Relaxed structures: P6/mmm ScB2(10-11) on Fm-3m TbAs(100)

6 cells of ScB2(10-11) on 5 of TbAs(100), with [1-210] along [01-3]; the film is strained by +3.3% and −2.4% in the plane and −0.1% along its normal. The learned potential PET-MAD placed the film on the substrate, for up to three pairs of terminations. DFT then relaxed up to 6 Å on each side of the interface, with the rest of the substrate held and the rest of the film rigid, and the same atoms of each slab alone.

The interface (20 As, 72 B, 36 Sc and 20 Tb atoms), relaxed in r2SCAN+rVV10:
148
Lattice="4.1182 8.2364 0 -8.2364 4.1182 0 0 0 35.84" pbc="T T F"
As -0.001 0.005 6.829
As -4.119 4.123 6.829
As -0.001 4.123 6.829
As -4.119 8.241 6.829
As -0.001 8.241 6.829
Tb -2.062 2.065 6.969
Tb -6.18 6.183 6.969
Tb -2.062 6.183 6.969
Tb 2.056 6.183 6.969
Tb -2.062 10.301 6.969
Tb 0 0.003 9.762
As -2.062 2.062 9.791
Tb -4.119 4.122 9.762
Tb 0 4.122 9.762
As -6.18 6.181 9.791
As -2.062 6.181 9.791
As 2.056 6.181 9.791
Tb -4.119 8.24 9.762
Tb 0 8.24 9.762
As -2.062 10.299 9.791
As 0.003 4.113 12.617
Tb -2.042 10.279 12.642
Tb -2.044 2.035 12.665
As -8.204 4.108 12.651
As -4.106 4.1 12.659
Tb -6.161 6.176 12.674
Tb -2.073 6.228 12.66
Tb 2.071 6.202 12.666
As -4.12 8.262 12.668
As 0.01 8.255 12.704
Tb -3.98 4.136 15.429
Tb -0.077 4.276 15.359
Tb -7.983 4.088 15.459
As 2.069 6.244 15.622
As -2.153 6.281 15.555
Tb -4.194 8.338 15.55
Tb 0.099 8.269 15.628
As -6.158 6.203 15.735
As -1.82 1.934 15.829
As -1.98 10.28 15.958
B -5.92 5.346 17.789
B -2.601 1.974 17.854
B -3.207 10.815 17.896
B -1.035 4.61 18.003
Sc 0.032 2.375 18.091
Sc -3.377 5.854 18.126
B 0.221 7.391 18.109
B -4.484 8.047 18.091
Sc 1.406 5.134 18.159
Sc 2.693 7.831 18.15
Sc -2.061 8.502 18.215
Sc -4.823 3.023 18.26
B -7.157 4.217 18.41
B -2.34 3.571 18.524
B 0.432 9.009 18.504
B -0.869 6.232 18.634
B -5.693 6.968 18.593
B -4.322 9.668 18.553
B 0.079 0.609 19.906
B 1.474 3.345 19.962
B -3.326 4.048 19.983
B 2.841 6.107 19.951
B -1.964 6.776 20
B -0.614 9.537 19.966
Sc -2.197 1.769 20.285
Sc -5.644 5.194 20.27
Sc -2.878 10.686 20.316
Sc -0.837 4.494 20.369
Sc 0.572 7.238 20.395
Sc -4.25 7.933 20.404
B 0.287 2.22 20.652
B -4.533 2.931 20.68
B 1.671 4.965 20.684
B -3.15 5.656 20.693
B 3.03 7.732 20.654
B -1.772 8.409 20.695
B -0.731 2.725 22.115
B -5.546 3.43 22.116
B 0.648 5.477 22.124
B -4.169 6.159 22.124
B 2.022 8.237 22.113
B -2.783 8.923 22.121
Sc -7.844 4.58 22.445
Sc -3.037 3.887 22.46
Sc -1.668 6.634 22.469
Sc -6.471 7.315 22.457
Sc -0.289 9.386 22.462
Sc -5.096 10.074 22.456
B -1.922 1.617 22.825
B -0.55 4.363 22.825
B -5.354 5.049 22.825
B 0.823 7.108 22.825
B -3.981 7.795 22.825
B -2.609 10.54 22.825
B -2.946 2.129 24.264
B -1.574 4.874 24.264
B -6.378 5.561 24.264
B -0.201 7.62 24.264
B -5.005 8.306 24.264
B -3.633 11.052 24.264
Sc -0.44 2.594 24.616
Sc -5.245 3.281 24.616
Sc 0.932 5.34 24.616
Sc -3.872 6.026 24.616
Sc 2.305 8.085 24.616
Sc -2.499 8.772 24.616
B -2.759 3.752 24.966
B -7.564 4.439 24.966
B -1.386 6.498 24.966
B -6.191 7.184 24.966
B -0.014 9.243 24.966
B -4.818 9.93 24.966
B -0.332 0.823 26.423
B 1.04 3.568 26.423
B -3.764 4.254 26.423
B 2.413 6.314 26.423
B -2.392 7 26.423
B -1.019 9.745 26.423
Sc -2.64 1.978 26.713
Sc -1.268 4.723 26.713
Sc -6.072 5.41 26.713
Sc 0.105 7.469 26.713
Sc -4.7 8.155 26.713
Sc -3.327 10.901 26.713
B -0.125 2.436 27.127
B -4.93 3.122 27.127
B 1.248 5.181 27.127
B -3.557 5.868 27.127
B 2.62 7.927 27.127
B -2.184 8.613 27.127
B -1.204 2.976 28.608
B -6.008 3.663 28.608
B 0.169 5.722 28.608
B -4.636 6.408 28.608
B 1.542 8.467 28.608
B -3.263 9.153 28.608
Sc -0.059 0.688 28.951
Sc 1.314 3.434 28.951
Sc -3.49 4.12 28.951
Sc 2.687 6.179 28.951
Sc -2.118 6.865 28.951
Sc -0.745 9.611 28.951
B -2.405 1.861 29.055
B -1.033 4.607 29.055
B -5.837 5.293 29.055
B 0.34 7.352 29.055
B -4.464 8.038 29.055
B -3.092 10.784 29.055

The strained slab of P6/mmm ScB2(10-11) alone (72 B and 36 Sc atoms), relaxed in r2SCAN+rVV10:
108
Lattice="4.1182 8.2364 0 -8.2364 4.1182 0 0 0 25.6" pbc="T T F"
B -2.424 1.869 7.294
B -1.051 4.615 7.294
B -5.856 5.301 7.294
B 0.322 7.36 7.293
B -4.483 8.047 7.294
B -3.11 10.792 7.294
Sc 0.039 2.354 7.386
Sc -4.766 3.04 7.386
Sc 1.412 5.099 7.386
Sc -3.393 5.786 7.386
Sc 2.784 7.845 7.386
Sc -2.02 8.531 7.386
B -2.25 3.498 7.762
B -7.054 4.184 7.763
B -0.877 6.244 7.762
B -5.681 6.93 7.762
B 0.495 8.989 7.763
B -4.309 9.676 7.763
B 0.092 0.611 9.212
B 1.465 3.357 9.212
B -3.339 4.043 9.212
B 2.837 6.102 9.212
B -1.967 6.788 9.212
B -0.594 9.534 9.212
Sc -2.176 1.745 9.618
Sc -0.803 4.491 9.618
Sc -5.608 5.177 9.618
Sc 0.57 7.236 9.618
Sc -4.235 7.923 9.618
Sc -2.862 10.668 9.618
B 0.304 2.221 9.917
B -4.5 2.908 9.917
B 1.677 4.967 9.917
B -3.128 5.653 9.917
B 3.05 7.712 9.917
B -1.755 8.398 9.917
B -0.708 2.727 11.372
B -5.512 3.413 11.372
B 0.665 5.473 11.372
B -4.14 6.159 11.372
B 2.038 8.218 11.372
B -2.767 8.904 11.372
Sc -3.018 3.882 11.705
Sc -7.822 4.569 11.705
Sc -1.645 6.628 11.705
Sc -6.449 7.314 11.705
Sc -0.272 9.373 11.705
Sc -5.077 10.059 11.705
B -1.894 1.604 12.081
B -0.521 4.35 12.081
B -5.326 5.036 12.081
B 0.851 7.095 12.081
B -3.953 7.782 12.081
B -2.581 10.527 12.081
B -2.918 2.116 13.521
B -1.546 4.861 13.521
B -6.35 5.548 13.521
B -0.173 7.607 13.521
B -4.977 8.293 13.521
B -3.605 11.039 13.521
Sc -0.412 2.581 13.873
Sc -5.217 3.268 13.873
Sc 0.961 5.327 13.873
Sc -3.844 6.013 13.873
Sc 2.333 8.072 13.873
Sc -2.471 8.759 13.873
B -2.731 3.739 14.223
B -7.536 4.426 14.223
B -1.358 6.485 14.223
B -6.163 7.171 14.223
B 0.014 9.23 14.223
B -4.79 9.916 14.223
B -0.304 0.81 15.679
B 1.068 3.555 15.679
B -3.736 4.241 15.679
B 2.441 6.301 15.679
B -2.363 6.987 15.679
B -0.991 9.732 15.679
Sc -2.612 1.965 15.969
Sc -1.24 4.71 15.969
Sc -6.044 5.397 15.969
Sc 0.133 7.456 15.969
Sc -4.671 8.142 15.969
Sc -3.299 10.888 15.969
B -0.097 2.423 16.384
B -4.902 3.109 16.384
B 1.276 5.168 16.384
B -3.529 5.855 16.384
B 2.648 7.914 16.384
B -2.156 8.6 16.384
B -1.176 2.963 17.864
B -5.98 3.649 17.864
B 0.197 5.709 17.864
B -4.608 6.395 17.864
B 1.57 8.454 17.864
B -3.235 9.14 17.864
Sc -0.03 0.675 18.208
Sc 1.342 3.421 18.208
Sc -3.462 4.107 18.208
Sc 2.715 6.166 18.208
Sc -2.089 6.852 18.208
Sc -0.717 9.598 18.208
B -2.377 1.848 18.312
B -1.005 4.594 18.312
B -5.809 5.28 18.312
B 0.368 7.339 18.312
B -4.436 8.025 18.312
B -3.064 10.771 18.312
